Relaxed structures: Pnma PdGe(101) on P63/mmc LaSeF(0001)

2 cells of PdGe(101) on 4 of LaSeF(0001), with [010] along [01-10]; the film is strained by +3.5% and −1.5% in the plane and −1.1% along its normal. The learned potential PET-MAD placed the film on the substrate, for up to three pairs of terminations. DFT then relaxed up to 6 Å on each side of the interface, with the rest of the substrate held and the rest of the film rigid, and the same atoms of each slab alone.

The interface (20 F, 24 Ge, 20 La, 24 Pd and 20 Se atoms), relaxed in r2SCAN+rVV10:
108
Lattice="-6.308 -3.642 0 4.2054 -7.2839 0 0 0 46.08" pbc="T T F"
Se -4.077 -7.21 6.632
Se -6.18 -3.568 6.632
F -0.27 -5.011 7.918
F -2.372 -1.369 7.918
La 2.196 -6.018 8.218
La 0.093 -2.376 8.218
F -2.004 -8.444 8.556
F -4.106 -4.803 8.556
La -2.202 -6.13 8.661
La -4.304 -2.488 8.661
Se 0.065 -7.244 10.493
Se 2.031 -3.683 10.528
Se -2.038 -3.602 10.493
Se -0.072 -0.041 10.528
La -2.103 -8.498 12.56
F -2.103 -6.07 12.56
F 2.103 -6.07 12.56
La -4.205 -4.856 12.56
La 0 -4.856 12.56
F -4.205 -2.428 12.56
F 0 -2.428 12.56
La -2.103 -1.214 12.56
Se 0 -7.284 14.609
Se -2.103 -3.642 14.609
Se 2.103 -3.642 14.609
Se 0 0 14.609
F -2.103 -8.498 16.657
La -2.103 -6.07 16.657
La 2.103 -6.07 16.657
F -4.205 -4.856 16.657
F 0 -4.856 16.657
La -4.205 -2.428 16.657
La 0 -2.428 16.657
F -2.103 -1.214 16.657
Se 0 -7.284 18.705
Se -2.103 -3.642 18.705
Se 2.103 -3.642 18.705
Se 0 0 18.705
La -2.103 -8.498 20.753
F -2.103 -6.07 20.753
F 2.103 -6.07 20.753
La -4.205 -4.856 20.753
La 0 -4.856 20.753
F -4.205 -2.428 20.753
F 0 -2.428 20.753
La -2.103 -1.214 20.753
Se -0.037 -7.298 22.782
Se -4.206 -7.241 22.825
Se -2.133 -3.664 22.803
Se -6.271 -3.632 22.828
La 2.082 -6.089 24.725
La -2.104 -6.038 24.837
F -2.042 -1.196 24.798
F 0.073 -4.813 24.857
La -0.064 -2.454 24.934
La -4.185 -2.42 24.876
F -2.2 -8.502 25.009
F -4.363 -4.918 25.113
Se 0.057 -7.193 26.64
Se -2.122 -3.669 26.649
Ge 3.03 -6.584 27.705
Ge -0.951 -9.044 27.983
Ge 1.033 -3.293 28.139
Pd -3.016 -7.81 28.697
Pd 0.616 -5.723 28.673
Ge -1.972 -5.491 28.704
Pd -3.43 -3.335 28.818
Pd -0.013 -1.215 28.807
Ge -2.05 -1.709 30.191
Pd -0.281 -8.304 30.297
Pd 2.839 -6.56 30.337
Pd -4.005 -5.716 30.323
Pd -0.783 -3.821 30.255
Ge -5.193 -3.499 30.55
Ge 0.465 -5.957 31.124
Ge -2.719 -7.801 31.152
Ge -2.231 -4.988 32
Ge 0.887 -3.207 32.024
Ge 0.252 -9.291 32.706
Ge 3.397 -7.492 32.71
Pd -0.978 -7.147 32.871
Pd 2.18 -5.336 32.876
Pd -4.643 -4.467 32.885
Pd -1.519 -2.627 32.852
Pd -1.674 -9.608 34.445
Pd 1.48 -7.787 34.445
Pd -2.219 -5.021 34.483
Pd 0.935 -3.2 34.483
Ge -2.916 -7.455 34.617
Ge 0.238 -5.634 34.617
Ge -4.649 -4.459 35.331
Ge -1.495 -2.638 35.331
Ge 0.05 -8.951 36.203
Ge 3.204 -7.13 36.203
Ge -1.688 -5.941 36.935
Ge 1.466 -4.12 36.935
Pd -2.358 -8.422 36.974
Pd 0.796 -6.601 36.974
Pd -2.942 -3.776 37.065
Pd 0.212 -1.955 37.065
Pd -3.597 -6.275 38.486
Pd -0.443 -4.454 38.486
Pd 0.032 -8.917 38.643
Pd 3.186 -7.096 38.643
Ge -4.854 -4.1 38.861
Ge -1.7 -2.279 38.861
Ge -2.415 -8.338 39.442
Ge 0.739 -6.517 39.442

The strained slab of Pnma PdGe(101) alone (24 Ge and 24 Pd atoms), relaxed in r2SCAN+rVV10:
48
Lattice="-6.308 -3.642 0 4.2054 -7.2839 0 0 0 25.6" pbc="T T F"
Ge 2.441 -6.978 7.011
Ge -1.351 -9.645 7.235
Ge 1.055 -3.439 7.593
Ge -2.029 -5.468 7.711
Pd -2.889 -7.815 7.905
Pd 0.464 -5.802 7.904
Pd -3.385 -3.361 8.032
Pd -0.069 -1.286 7.971
Pd -0.898 -3.815 9.409
Pd -0.375 -8.391 9.467
Pd 2.823 -6.529 9.537
Pd -4.024 -5.722 9.485
Ge -2.128 -1.69 9.455
Ge -5.234 -3.559 9.737
Ge -2.748 -7.785 10.335
Ge 0.401 -5.997 10.306
Ge -2.275 -4.995 11.181
Ge 0.823 -3.21 11.179
Ge 0.214 -9.275 11.869
Ge 3.342 -7.479 11.901
Pd -1.555 -2.623 12.04
Pd -1.023 -7.137 12.056
Pd 2.11 -5.316 12.057
Pd -4.691 -4.458 12.067
Pd -1.724 -9.595 13.624
Pd 1.43 -7.774 13.624
Pd -2.269 -5.008 13.662
Pd 0.885 -3.188 13.662
Ge -2.966 -7.442 13.796
Ge 0.188 -5.621 13.796
Ge -4.7 -4.446 14.511
Ge -1.546 -2.625 14.511
Ge 0 -8.939 15.382
Ge 3.154 -7.118 15.382
Ge -1.738 -5.928 16.114
Ge 1.416 -4.107 16.114
Pd -2.408 -8.409 16.153
Pd 0.746 -6.588 16.153
Pd -2.993 -3.763 16.244
Pd 0.161 -1.942 16.244
Pd -3.647 -6.263 17.665
Pd -0.493 -4.442 17.665
Pd -0.019 -8.904 17.822
Pd 3.135 -7.083 17.822
Ge -4.904 -4.087 18.04
Ge -1.75 -2.266 18.04
Ge -2.465 -8.325 18.621
Ge 0.689 -6.504 18.621

The interface (20 F, 24 Ge, 20 La, 24 Pd and 20 Se atoms), relaxed in r2SCAN+rVV10:
108
Lattice="-6.308 -3.642 0 4.2054 -7.2839 0 0 0 46.08" pbc="T T F"
Se -4.077 -7.21 6.726
Se -6.18 -3.568 6.726
F -0.27 -5.011 8.012
F -2.372 -1.369 8.012
La 2.196 -6.018 8.312
La 0.093 -2.376 8.312
F -2.004 -8.444 8.65
F -4.106 -4.803 8.65
La -2.202 -6.13 8.755
La -4.304 -2.488 8.755
Se 0.065 -7.244 10.587
Se 2.031 -3.683 10.623
Se -2.038 -3.602 10.587
Se -0.072 -0.041 10.623
La -2.103 -8.498 12.655
F -2.103 -6.07 12.655
F 2.103 -6.07 12.655
La -4.205 -4.856 12.655
La 0 -4.856 12.655
F -4.205 -2.428 12.655
F 0 -2.428 12.655
La -2.103 -1.214 12.655
Se 0 -7.284 14.703
Se -2.103 -3.642 14.703
Se 2.103 -3.642 14.703
Se 0 0 14.703
F -2.103 -8.498 16.751
La -2.103 -6.07 16.751
La 2.103 -6.07 16.751
F -4.205 -4.856 16.751
F 0 -4.856 16.751
La -4.205 -2.428 16.751
La 0 -2.428 16.751
F -2.103 -1.214 16.751
Se 0 -7.284 18.799
Se -2.103 -3.642 18.799
Se 2.103 -3.642 18.799
Se 0 0 18.799
La -2.103 -8.498 20.848
F -2.103 -6.07 20.848
F 2.103 -6.07 20.848
La -4.205 -4.856 20.848
La 0 -4.856 20.848
F -4.205 -2.428 20.848
F 0 -2.428 20.848
La -2.103 -1.214 20.848
Se -2.083 -10.902 22.87
Se -0.063 -7.24 22.914
Se -2.108 -3.709 22.868
Se -4.173 -7.288 22.963
La 0.002 -9.697 24.802
F 2.22 -8.412 24.764
La -0.036 -2.478 24.843
La 2.047 -6.12 24.939
F -2.263 -8.583 25.237
La -2.084 -6.001 25.246
F -4.385 -4.917 25.234
F 0.104 -4.849 25.151
Se -2.172 -3.373 26.546
Se 0.068 -7.561 26.806
Pd 1.95 -7.059 28.446
Pd -1.273 -9.017 28.482
Pd 1.394 -2.584 28.471
Ge -2.585 -6.947 28.628
Ge 0.688 -4.935 28.622
Pd -1.808 -4.613 28.626
Ge -4.281 -3.861 29.136
Ge -0.982 -1.943 29.055
Ge 0.509 -8.318 30.137
Ge 3.663 -6.564 30.127
Ge 1.912 -3.508 30.84
Ge -1.251 -5.338 30.88
Pd -2.465 -3.137 30.936
Pd -1.928 -7.786 30.999
Pd 1.214 -5.946 30.997
Pd 0.673 -1.375 31.06
Pd 0.487 -8.325 32.618
Pd 3.638 -6.494 32.623
Pd -3.17 -5.636 32.575
Pd -0.012 -3.816 32.574
Ge -4.393 -3.48 32.725
Ge -1.268 -1.672 32.744
Ge -1.929 -7.779 33.454
Ge 1.225 -5.958 33.454
Ge -1.434 -4.998 34.326
Ge 1.72 -3.177 34.326
Ge -3.167 -2.003 35.035
Ge -0.013 -0.182 35.035
Pd -0.198 -7.136 35.195
Pd 2.956 -5.315 35.195
Pd -3.856 -4.449 35.153
Pd -0.702 -2.627 35.153
Pd -0.882 -9.594 36.733
Pd 2.272 -7.773 36.733
Pd -1.414 -5.032 36.776
Pd 1.74 -3.211 36.776
Ge -2.137 -7.42 36.977
Ge 1.017 -5.599 36.977
Ge -3.882 -4.406 37.648
Ge -0.728 -2.585 37.648
Ge 0.811 -8.892 38.64
Ge 3.965 -7.071 38.64
Pd -1.645 -8.29 39.195
Pd 1.509 -6.469 39.195
Pd -2.17 -3.732 39.217
Pd 0.984 -1.911 39.217
Ge -0.93 -5.883 39.342
Ge 2.224 -4.062 39.342

The strained slab of Pnma PdGe(101) alone (24 Ge and 24 Pd atoms), relaxed in r2SCAN+rVV10:
48
Lattice="-6.308 -3.642 0 4.2054 -7.2839 0 0 0 25.6" pbc="T T F"
Ge -2.452 -6.93 7.425
Ge 0.7 -5.106 7.431
Pd -1.218 -9.069 7.511
Pd 1.936 -7.248 7.513
Pd -1.727 -4.55 7.518
Pd 1.433 -2.725 7.518
Ge -4.189 -3.924 8.124
Ge -1.032 -2.107 8.119
Ge 0.507 -8.415 9.093
Ge 3.661 -6.594 9.093
Ge -1.239 -5.391 9.79
Ge 1.915 -3.57 9.79
Pd -1.955 -7.793 9.971
Pd 1.198 -5.971 9.971
Pd -2.479 -3.239 9.987
Pd 0.671 -1.421 9.988
Pd -3.185 -5.663 11.544
Pd -0.031 -3.842 11.544
Pd 0.468 -8.347 11.582
Pd 3.622 -6.526 11.583
Ge -4.428 -3.51 11.715
Ge -1.274 -1.689 11.717
Ge -1.946 -7.807 12.416
Ge 1.208 -5.986 12.416
Ge -1.451 -5.026 13.288
Ge 1.703 -3.205 13.288
Ge -3.183 -2.031 13.997
Ge -0.029 -0.21 13.997
Pd -3.873 -4.476 14.115
Pd -0.719 -2.655 14.115
Pd -0.214 -7.164 14.157
Pd 2.94 -5.343 14.157
Pd -0.898 -9.622 15.695
Pd 2.256 -7.801 15.695
Pd -1.43 -5.06 15.738
Pd 1.724 -3.239 15.738
Ge -2.154 -7.448 15.939
Ge 1 -5.627 15.939
Ge -3.899 -4.434 16.61
Ge -0.745 -2.613 16.61
Ge 0.794 -8.92 17.602
Ge 3.948 -7.099 17.602
Pd -1.661 -8.318 18.157
Pd 1.493 -6.497 18.157
Pd -2.187 -3.76 18.178
Pd 0.968 -1.939 18.178
Ge -0.946 -5.911 18.304
Ge 2.208 -4.09 18.304

The interface (20 F, 24 Ge, 20 La, 24 Pd and 20 Se atoms), relaxed in r2SCAN+rVV10:
108
Lattice="-6.308 -3.642 0 4.2054 -7.2839 0 0 0 48" pbc="T T F"
F -1.533 -8.174 6.734
F -3.636 -4.532 6.734
La -2.314 -6.198 7.843
La -4.417 -2.556 7.843
Se -0.035 -7.305 9.441
Se -2.137 -3.663 9.441
Se 2.102 -3.642 9.518
Se -0.001 0 9.518
La -2.107 -8.504 11.534
F -2.072 -6.056 11.55
F 2.086 -6.083 11.514
La -4.209 -4.862 11.534
La 0.014 -4.853 11.512
F -4.175 -2.413 11.55
F -0.017 -2.442 11.514
La -2.088 -1.211 11.512
Se 0 -7.284 13.581
Se -2.103 -3.642 13.581
Se 2.103 -3.642 13.581
Se 0 0 13.581
F -2.103 -8.498 15.629
La -2.103 -6.07 15.629
La 2.103 -6.07 15.629
F -4.205 -4.856 15.629
F 0 -4.856 15.629
La -4.205 -2.428 15.629
La 0 -2.428 15.629
F -2.103 -1.214 15.629
Se 0 -7.284 17.678
Se -2.103 -3.642 17.678
Se 2.103 -3.642 17.678
Se 0 0 17.678
La -2.103 -8.498 19.726
F -2.103 -6.07 19.726
F 2.103 -6.07 19.726
La -4.205 -4.856 19.726
La 0 -4.856 19.726
F -4.205 -2.428 19.726
F 0 -2.428 19.726
La -2.103 -1.214 19.726
Se 0 -7.284 21.774
Se -2.103 -3.642 21.774
Se 2.103 -3.642 21.774
Se 0 0 21.774
La 0.025 -9.686 23.824
F -2.132 -8.508 23.845
F 2.138 -8.47 23.813
La -2.062 -6.057 23.821
La 2.097 -6.076 23.842
F 0.047 -4.835 23.814
La -0.004 -2.427 23.811
F -4.223 -4.872 23.908
Se 0.008 -7.272 25.827
Se -2.02 -3.595 25.788
Se -2.103 -10.894 25.969
Se -4.186 -7.309 25.993
La -3.965 -4.723 27.41
La -1.887 -8.39 27.568
F -2.097 -6.038 28.343
F -4.313 -2.513 28.352
Ge 1.524 -3.885 29.613
Ge -0.569 -5.582 29.747
Ge -0.499 -0.767 30.115
Ge -3.487 -2.886 30.423
Pd -4.543 -5.205 30.548
Pd -0.995 -3.233 30.495
Pd 2.553 -5.968 30.574
Pd -0.405 -7.875 30.723
Pd -1.242 -10.247 32.07
Pd 2.018 -8.453 32.098
Ge -2.465 -8.095 32.121
Pd -1.745 -5.671 32.116
Pd 1.369 -3.88 32.184
Ge 0.753 -6.314 32.32
Ge -4.184 -5.164 32.973
Ge -1.05 -3.31 32.952
Ge -3.707 -2.332 33.815
Ge -0.508 -0.498 33.823
Ge -1.238 -6.63 34.505
Ge 1.937 -4.807 34.546
Pd -1.921 -9.057 34.677
Pd 1.238 -7.26 34.692
Pd -2.468 -4.484 34.698
Pd 0.678 -2.664 34.709
Pd -3.155 -6.935 36.263
Pd 0 -5.114 36.263
Pd -3.7 -2.348 36.301
Pd -0.546 -0.527 36.301
Ge -4.397 -4.782 36.435
Ge -1.243 -2.961 36.435
Ge -1.925 -9.07 37.149
Ge 1.229 -7.249 37.149
Ge -1.431 -6.278 38.021
Ge 1.723 -4.457 38.021
Pd -3.839 -5.749 38.792
Pd -0.685 -3.928 38.792
Ge -3.169 -3.268 38.752
Ge -0.015 -1.447 38.752
Pd -0.218 -8.386 38.883
Pd 2.936 -6.566 38.883
Pd -5.078 -3.602 40.304
Pd -1.924 -1.781 40.304
Pd -1.449 -6.244 40.461
Pd 1.705 -4.423 40.461
Ge -2.13 -8.711 40.678
Ge 1.024 -6.89 40.678
Ge -3.896 -5.665 41.26
Ge -0.742 -3.844 41.26
